Relaxed structures from a DFT study of the etch step *AuCl2 + *Cl → AuCl3(g) (the Au is an adatom, and takes Cl from the terrace) on Au(111) with 3.4 Cl per nm² on its terrace

They can include metastable forms and reference structures, such as a clean host or a free molecule. Learned potentials proposed many of the starting structures, and made any amorphous part.

A slab (Au65Cl6), relaxed in r2SCAN+rVV10 with the first 32 atoms held:
71
Lattice="11.5975 0 0 -5.7987 10.0437 0 0 0 22.5" pbc="T T F"
Au 0 1.674 6
Au 2.899 1.674 6
Au 5.799 1.674 6
Au 8.698 1.674 6
Au -1.45 4.185 6
Au 1.45 4.185 6
Au 4.349 4.185 6
Au 7.248 4.185 6
Au -2.899 6.696 6
Au 0 6.696 6
Au 2.899 6.696 6
Au 5.799 6.696 6
Au -4.349 9.207 6
Au -1.45 9.207 6
Au 1.45 9.207 6
Au 4.349 9.207 6
Au 1.45 0.837 8.367
Au 4.349 0.837 8.367
Au 7.248 0.837 8.367
Au 10.148 0.837 8.367
Au 0 3.348 8.367
Au 2.899 3.348 8.367
Au 5.799 3.348 8.367
Au 8.698 3.348 8.367
Au -1.45 5.859 8.367
Au 1.45 5.859 8.367
Au 4.349 5.859 8.367
Au 7.248 5.859 8.367
Au -2.899 8.37 8.367
Au 0 8.37 8.367
Au 2.899 8.37 8.367
Au 5.799 8.37 8.367
Au 2.901 0.016 10.719
Au 8.697 0.021 10.73
Au -1.426 2.494 10.733
Au 1.456 2.515 10.716
Au 7.25 2.516 10.706
Au 0 5.035 10.689
Au 2.915 5.025 10.698
Au 5.805 5.005 10.719
Au 8.685 5.042 10.726
Au -1.448 7.549 10.73
Au -4.331 7.557 10.696
Au 1.448 7.552 10.726
Au 4.339 7.552 10.699
Au 5.82 0.002 10.772
Au 4.343 2.503 10.766
Au -5.793 10.039 10.774
Au 1.438 4.233 13.018
Au 2.93 6.711 13.036
Au 5.799 6.728 13.028
Au 2.949 1.731 13.102
Au 5.781 1.714 13.117
Au 8.735 1.709 13.053
Au -0.063 1.772 13.139
Au -1.441 4.222 13.065
Au 4.374 4.24 13.095
Au 7.24 4.259 13.103
Au -2.902 6.618 13.087
Au -0.01 6.725 13.058
Au -4.397 9.243 13.063
Au 4.407 9.229 13.115
Au -1.393 9.283 13.089
Au 1.41 9.252 13.127
Cl -2.927 8.359 15.044
Cl 7.327 2.567 15.132
Cl 1.44 1.756 15.179
Cl 2.944 9.056 15.179
Au 2.162 5.452 15.502
Cl 0.112 6.466 15.635
Cl 4.206 4.441 15.675

A slab (Au65Cl6), relaxed in r2SCAN+rVV10 with the first 32 atoms held:
71
Lattice="11.5975 0 0 -5.7987 10.0437 0 0 0 22.5" pbc="T T F"
Au 0 1.674 6
Au 2.899 1.674 6
Au 5.799 1.674 6
Au 8.698 1.674 6
Au -1.45 4.185 6
Au 1.45 4.185 6
Au 4.349 4.185 6
Au 7.248 4.185 6
Au -2.899 6.696 6
Au 0 6.696 6
Au 2.899 6.696 6
Au 5.799 6.696 6
Au -4.349 9.207 6
Au -1.45 9.207 6
Au 1.45 9.207 6
Au 4.349 9.207 6
Au 1.45 0.837 8.367
Au 4.349 0.837 8.367
Au 7.248 0.837 8.367
Au 10.148 0.837 8.367
Au 0 3.348 8.367
Au 2.899 3.348 8.367
Au 5.799 3.348 8.367
Au 8.698 3.348 8.367
Au -1.45 5.859 8.367
Au 1.45 5.859 8.367
Au 4.349 5.859 8.367
Au 7.248 5.859 8.367
Au -2.899 8.37 8.367
Au 0 8.37 8.367
Au 2.899 8.37 8.367
Au 5.799 8.37 8.367
Au 0 0.002 10.715
Au 8.703 0.003 10.732
Au 1.431 2.513 10.732
Au 4.36 2.512 10.696
Au 7.253 2.5 10.73
Au 10.144 2.515 10.71
Au 0.008 5.021 10.708
Au 2.916 4.997 10.727
Au 5.798 5.011 10.736
Au 8.678 5.027 10.748
Au -4.34 7.532 10.727
Au -1.438 7.533 10.717
Au 1.443 7.547 10.695
Au 4.35 7.535 10.7
Au -2.897 10.024 10.718
Au 5.777 0.002 10.766
Au 5.788 6.58 13.035
Au 0.03 6.689 13.049
Au 2.92 6.716 13.029
Au 4.268 9.256 13.043
Au 5.768 1.625 13.096
Au 0.066 1.677 13.078
Au 2.916 1.695 13.058
Au 8.626 1.702 13.069
Au -1.406 4.231 13.064
Au 1.424 4.181 13.11
Au 4.237 4.198 13.102
Au 7.366 4.214 13.118
Au -2.91 6.685 13.087
Au -1.439 9.249 13.15
Au 1.424 9.197 13.086
Au -4.271 9.277 13.053
Cl 5.741 8.31 14.975
Cl 10.119 2.028 15.12
Cl 5.814 3.429 15.073
Cl -1.973 7.752 15.205
Au 1.57 6.77 15.524
Cl 1.503 4.49 15.707
Cl 1.682 9.054 15.667

A slab (Au65Cl6), relaxed in r2SCAN+rVV10 with the first 32 atoms held:
71
Lattice="11.5975 0 0 -5.7987 10.0437 0 0 0 22.5" pbc="T T F"
Au 0 1.674 6
Au 2.899 1.674 6
Au 5.799 1.674 6
Au 8.698 1.674 6
Au -1.45 4.185 6
Au 1.45 4.185 6
Au 4.349 4.185 6
Au 7.248 4.185 6
Au -2.899 6.696 6
Au 0 6.696 6
Au 2.899 6.696 6
Au 5.799 6.696 6
Au -4.349 9.207 6
Au -1.45 9.207 6
Au 1.45 9.207 6
Au 4.349 9.207 6
Au 1.45 0.837 8.367
Au 4.349 0.837 8.367
Au 7.248 0.837 8.367
Au 10.148 0.837 8.367
Au 0 3.348 8.367
Au 2.899 3.348 8.367
Au 5.799 3.348 8.367
Au 8.698 3.348 8.367
Au -1.45 5.859 8.367
Au 1.45 5.859 8.367
Au 4.349 5.859 8.367
Au 7.248 5.859 8.367
Au -2.899 8.37 8.367
Au 0 8.37 8.367
Au 2.899 8.37 8.367
Au 5.799 8.37 8.367
Au 1.439 2.501 10.719
Au 4.35 2.497 10.702
Au 7.25 2.512 10.745
Au 10.159 2.479 10.73
Au 0.007 5.039 10.739
Au 2.89 5.007 10.692
Au 5.805 5.017 10.713
Au 8.692 5.012 10.689
Au -1.467 7.521 10.733
Au 1.428 7.541 10.712
Au 4.365 7.524 10.727
Au 7.246 7.535 10.744
Au -2.891 10.037 10.748
Au -0.004 10.038 10.741
Au 2.889 10.041 10.705
Au 5.792 10.038 10.732
Au 4.342 4.205 13.034
Au -2.829 6.655 13.036
Au 1.416 9.153 13.04
Au 5.801 1.644 13.087
Au -0.095 1.716 13.105
Au 2.914 1.72 13.056
Au 8.681 1.71 13.115
Au 7.228 4.108 13.093
Au -1.486 4.163 13.064
Au 1.431 4.151 13.085
Au 0.025 6.584 13.125
Au 2.85 6.667 13.053
Au 5.649 6.675 13.127
Au -4.386 9.056 13.074
Au 4.344 9.162 13.055
Au -1.55 9.272 13.106
Cl 1.076 0.508 15.08
Cl 7.224 5.903 15.072
Cl -0.707 7.996 15.134
Cl 2.894 9.938 15.106
Au 3.664 3.059 15.531
Cl 5.605 1.859 15.667
Cl 1.731 4.28 15.687

A slab (Au65Cl6), relaxed in r2SCAN+rVV10 with the first 32 atoms held:
71
Lattice="11.5975 0 0 -5.7987 10.0437 0 0 0 25" pbc="T T F"
Au 0 1.674 6
Au 2.899 1.674 6
Au 5.799 1.674 6
Au 8.698 1.674 6
Au -1.45 4.185 6
Au 1.45 4.185 6
Au 4.349 4.185 6
Au 7.248 4.185 6
Au -2.899 6.696 6
Au 0 6.696 6
Au 2.899 6.696 6
Au 5.799 6.696 6
Au -4.349 9.207 6
Au -1.45 9.207 6
Au 1.45 9.207 6
Au 4.349 9.207 6
Au 1.45 0.837 8.367
Au 4.349 0.837 8.367
Au 7.248 0.837 8.367
Au 10.148 0.837 8.367
Au 0 3.348 8.367
Au 2.899 3.348 8.367
Au 5.799 3.348 8.367
Au 8.698 3.348 8.367
Au -1.45 5.859 8.367
Au 1.45 5.859 8.367
Au 4.349 5.859 8.367
Au 7.248 5.859 8.367
Au -2.899 8.37 8.367
Au 0 8.37 8.367
Au 2.899 8.37 8.367
Au 5.799 8.37 8.367
Au -0.001 0.005 10.718
Au 8.702 0.003 10.731
Au 1.43 2.514 10.731
Au 4.359 2.51 10.696
Au 7.248 2.502 10.73
Au 10.139 2.516 10.709
Au 0.007 5.019 10.709
Au 2.915 4.999 10.724
Au 5.797 5.014 10.737
Au -4.34 7.534 10.728
Au -1.439 7.534 10.719
Au 1.441 7.547 10.696
Au 4.352 7.539 10.701
Au -2.899 10.025 10.72
Au 5.775 0.003 10.769
Au 8.675 5.031 10.751
Au 5.792 6.581 13.035
Au 2.922 6.717 13.028
Au 4.263 9.259 13.042
Au 5.766 1.625 13.104
Au 0.064 1.679 13.08
Au 2.915 1.696 13.061
Au 8.628 1.701 13.068
Au -1.407 4.228 13.069
Au 1.425 4.183 13.11
Au 4.239 4.198 13.098
Au 7.363 4.211 13.118
Au -2.91 6.681 13.091
Au 0.03 6.688 13.052
Au 1.42 9.2 13.089
Au -4.27 9.278 13.057
Au -1.439 9.248 13.152
Cl 5.743 8.315 14.973
Cl 10.127 2.033 15.122
Cl 5.812 3.426 15.077
Cl -1.979 7.752 15.208
Au 1.579 6.77 15.525
Cl 1.503 4.49 15.708
Cl 1.681 9.054 15.672

A slab (Au64Cl3), relaxed in r2SCAN+rVV10 with the first 32 atoms held:
67
Lattice="11.5975 0 0 -5.7987 10.0437 0 0 0 25" pbc="T T F"
Au 0 1.674 6
Au 2.899 1.674 6
Au 5.799 1.674 6
Au 8.698 1.674 6
Au -1.45 4.185 6
Au 1.45 4.185 6
Au 4.349 4.185 6
Au 7.248 4.185 6
Au -2.899 6.696 6
Au 0 6.696 6
Au 2.899 6.696 6
Au 5.799 6.696 6
Au -4.349 9.207 6
Au -1.45 9.207 6
Au 1.45 9.207 6
Au 4.349 9.207 6
Au 1.45 0.837 8.367
Au 4.349 0.837 8.367
Au 7.248 0.837 8.367
Au 10.148 0.837 8.367
Au 0 3.348 8.367
Au 2.899 3.348 8.367
Au 5.799 3.348 8.367
Au 8.698 3.348 8.367
Au -1.45 5.859 8.367
Au 1.45 5.859 8.367
Au 4.349 5.859 8.367
Au 7.248 5.859 8.367
Au -2.899 8.37 8.367
Au 0 8.37 8.367
Au 2.899 8.37 8.367
Au 5.799 8.37 8.367
Au 5.788 0.022 10.714
Au 8.696 0.005 10.724
Au 1.431 2.508 10.724
Au 4.361 2.524 10.717
Au 10.142 2.519 10.734
Au 0.006 5.035 10.694
Au 2.913 5.012 10.714
Au 8.682 5.016 10.717
Au -4.353 7.543 10.721
Au -1.438 7.544 10.694
Au 1.436 7.538 10.69
Au 4.345 7.537 10.708
Au -2.905 10.039 10.72
Au 11.587 0.001 10.756
Au 7.245 2.511 10.757
Au 5.798 5.014 10.752
Au 5.785 6.609 13.028
Au 5.757 1.544 13.101
Au 0.096 1.724 13.083
Au 2.927 1.711 13.075
Au 8.6 1.69 13.081
Au 1.412 4.245 13.117
Au 4.185 4.249 13.113
Au -1.375 4.283 13.071
Au 7.439 4.295 13.114
Au 2.83 6.725 13.077
Au -2.839 6.763 13.078
Au -1.425 9.176 13.14
Au 1.398 9.161 13.116
Au 4.21 9.237 13.053
Au -4.218 9.281 13.087
Au 0.003 6.724 13.156
Cl 5.861 3.435 14.981
Cl 5.775 8.351 14.977
Cl 10.117 1.945 15.115

A slab (Au65Cl6), relaxed in r2SCAN+rVV10 with the first 32 atoms held:
71
Lattice="11.5975 0 0 -5.7987 10.0437 0 0 0 25" pbc="T T F"
Au 0 1.674 6
Au 2.899 1.674 6
Au 5.799 1.674 6
Au 8.698 1.674 6
Au -1.45 4.185 6
Au 1.45 4.185 6
Au 4.349 4.185 6
Au 7.248 4.185 6
Au -2.899 6.696 6
Au 0 6.696 6
Au 2.899 6.696 6
Au 5.799 6.696 6
Au -4.349 9.207 6
Au -1.45 9.207 6
Au 1.45 9.207 6
Au 4.349 9.207 6
Au 1.45 0.837 8.367
Au 4.349 0.837 8.367
Au 7.248 0.837 8.367
Au 10.148 0.837 8.367
Au 0 3.348 8.367
Au 2.899 3.348 8.367
Au 5.799 3.348 8.367
Au 8.698 3.348 8.367
Au -1.45 5.859 8.367
Au 1.45 5.859 8.367
Au 4.349 5.859 8.367
Au 7.248 5.859 8.367
Au -2.899 8.37 8.367
Au 0 8.37 8.367
Au 2.899 8.37 8.367
Au 5.799 8.37 8.367
Au 2.897 0.001 10.746
Au 5.805 0.013 10.708
Au -1.452 2.536 10.705
Au 1.455 2.517 10.702
Au 4.345 2.51 10.72
Au 7.248 2.507 10.691
Au -2.888 5.029 10.709
Au 0.016 5.021 10.738
Au 2.905 5.035 10.713
Au 5.783 5.037 10.737
Au -1.445 7.542 10.717
Au 1.442 7.545 10.736
Au 4.362 7.546 10.743
Au 7.248 7.528 10.738
Au 2.909 10.035 10.739
Au 5.799 10.04 10.699
Au -0.007 1.696 13.046
Au -2.983 6.733 13.039
Au 2.967 6.737 13.044
Au 0.108 6.751 13.05
Au 2.941 1.709 13.074
Au 8.694 1.729 13.119
Au 5.84 1.758 13.077
Au -1.441 4.097 13.097
Au 1.448 4.188 13.091
Au 4.349 4.167 13.144
Au 7.274 4.16 13.075
Au 5.805 6.545 13.117
Au -1.46 9.199 13.054
Au -4.292 9.312 13.076
Au 1.517 9.288 13.103
Au 4.303 9.335 13.114
Cl -1.436 6.019 14.999
Cl 5.879 8.351 15.012
Cl -0.037 9.72 15.122
Au 2.665 4.181 15.538
Cl 2.616 6.503 15.541
Cl 2.611 1.859 15.588
Cl 3.215 4.196 17.843

A slab (Au65Cl6), relaxed in r2SCAN+rVV10 with the first 32 atoms held:
71
Lattice="11.5975 0 0 -5.7987 10.0437 0 0 0 25" pbc="T T F"
Au 0 1.674 6
Au 2.899 1.674 6
Au 5.799 1.674 6
Au 8.698 1.674 6
Au -1.45 4.185 6
Au 1.45 4.185 6
Au 4.349 4.185 6
Au 7.248 4.185 6
Au -2.899 6.696 6
Au 0 6.696 6
Au 2.899 6.696 6
Au 5.799 6.696 6
Au -4.349 9.207 6
Au -1.45 9.207 6
Au 1.45 9.207 6
Au 4.349 9.207 6
Au 1.45 0.837 8.367
Au 4.349 0.837 8.367
Au 7.248 0.837 8.367
Au 10.148 0.837 8.367
Au 0 3.348 8.367
Au 2.899 3.348 8.367
Au 5.799 3.348 8.367
Au 8.698 3.348 8.367
Au -1.45 5.859 8.367
Au 1.45 5.859 8.367
Au 4.349 5.859 8.367
Au 7.248 5.859 8.367
Au -2.899 8.37 8.367
Au 0 8.37 8.367
Au 2.899 8.37 8.367
Au 5.799 8.37 8.367
Au 5.788 0.007 10.726
Au -1.449 2.52 10.707
Au 1.446 2.512 10.716
Au 4.351 2.518 10.741
Au 7.239 2.513 10.695
Au -0.013 5.017 10.703
Au 5.79 5.027 10.722
Au 8.694 5.024 10.749
Au -1.455 7.542 10.692
Au 1.464 7.532 10.703
Au 4.34 7.542 10.731
Au 7.24 7.543 10.723
Au -2.904 10.041 10.742
Au 2.905 10.035 10.701
Au 0.003 0.015 10.76
Au 2.896 5.017 10.753
Au 2.926 1.662 13.036
Au 5.852 6.676 13.016
Au 5.843 1.582 13.092
Au 8.678 1.665 13.056
Au -1.435 4.183 13.084
Au 1.395 4.208 13.12
Au 7.323 4.18 13.057
Au 4.2 4.277 13.092
Au -2.853 6.642 13.056
Au 0 6.721 13.056
Au 2.785 6.73 13.124
Au -1.351 9.212 13.092
Au 1.466 9.2 13.123
Au -4.503 9.297 13.099
Au 4.267 9.294 13.121
Au -0.041 1.72 13.158
Cl 5.763 3.516 14.994
Cl -3.071 8.319 15.006
Cl 4.548 7.363 15.085
Cl 2.605 1.841 15.539
Au 0.588 2.986 15.562
Cl -1.455 4.096 15.629
Cl 0.793 3.277 17.901

A slab (Au65Cl6), relaxed in r2SCAN+rVV10 with the first 32 atoms held:
71
Lattice="11.5975 0 0 -5.7987 10.0437 0 0 0 25" pbc="T T F"
Au 0 1.674 6
Au 2.899 1.674 6
Au 5.799 1.674 6
Au 8.698 1.674 6
Au -1.45 4.185 6
Au 1.45 4.185 6
Au 4.349 4.185 6
Au 7.248 4.185 6
Au -2.899 6.696 6
Au 0 6.696 6
Au 2.899 6.696 6
Au 5.799 6.696 6
Au -4.349 9.207 6
Au -1.45 9.207 6
Au 1.45 9.207 6
Au 4.349 9.207 6
Au 1.45 0.837 8.367
Au 4.349 0.837 8.367
Au 7.248 0.837 8.367
Au 10.148 0.837 8.367
Au 0 3.348 8.367
Au 2.899 3.348 8.367
Au 5.799 3.348 8.367
Au 8.698 3.348 8.367
Au -1.45 5.859 8.367
Au 1.45 5.859 8.367
Au 4.349 5.859 8.367
Au 7.248 5.859 8.367
Au -2.899 8.37 8.367
Au 0 8.37 8.367
Au 2.899 8.37 8.367
Au 5.799 8.37 8.367
Au -0.002 0.006 10.72
Au 2.881 0.004 10.732
Au 5.799 0.003 10.698
Au 8.691 0 10.745
Au 1.464 2.519 10.714
Au 4.36 2.505 10.728
Au 7.245 2.51 10.742
Au 10.125 2.501 10.718
Au 0.019 5.015 10.705
Au 2.887 5.032 10.705
Au 5.771 5.013 10.733
Au 8.686 5.023 10.713
Au -1.465 7.513 10.7
Au 1.444 7.546 10.729
Au 4.355 7.536 10.737
Au 7.243 7.524 10.727
Au 7.236 4.094 13.04
Au 5.691 6.74 13.049
Au 2.84 1.646 13.082
Au 5.665 1.692 13.075
Au 0.024 1.754 13.06
Au 8.836 1.781 13.123
Au -1.415 4.238 13.083
Au 4.286 4.197 13.098
Au -2.81 6.722 13.089
Au -0.026 6.673 13.12
Au 2.828 6.697 13.067
Au 1.378 9.119 13.09
Au -4.288 9.173 13.073
Au -1.437 9.181 13.058
Au 4.247 9.269 13.061
Au 1.412 4.217 13.155
Cl 7.253 0.902 15.005
Cl 7.092 5.788 15.002
Cl 5.752 9.538 15.088
Cl 3.035 1.921 15.598
Au 3.053 4.242 15.555
Cl 3.145 6.562 15.587
Cl 2.614 4.257 17.882
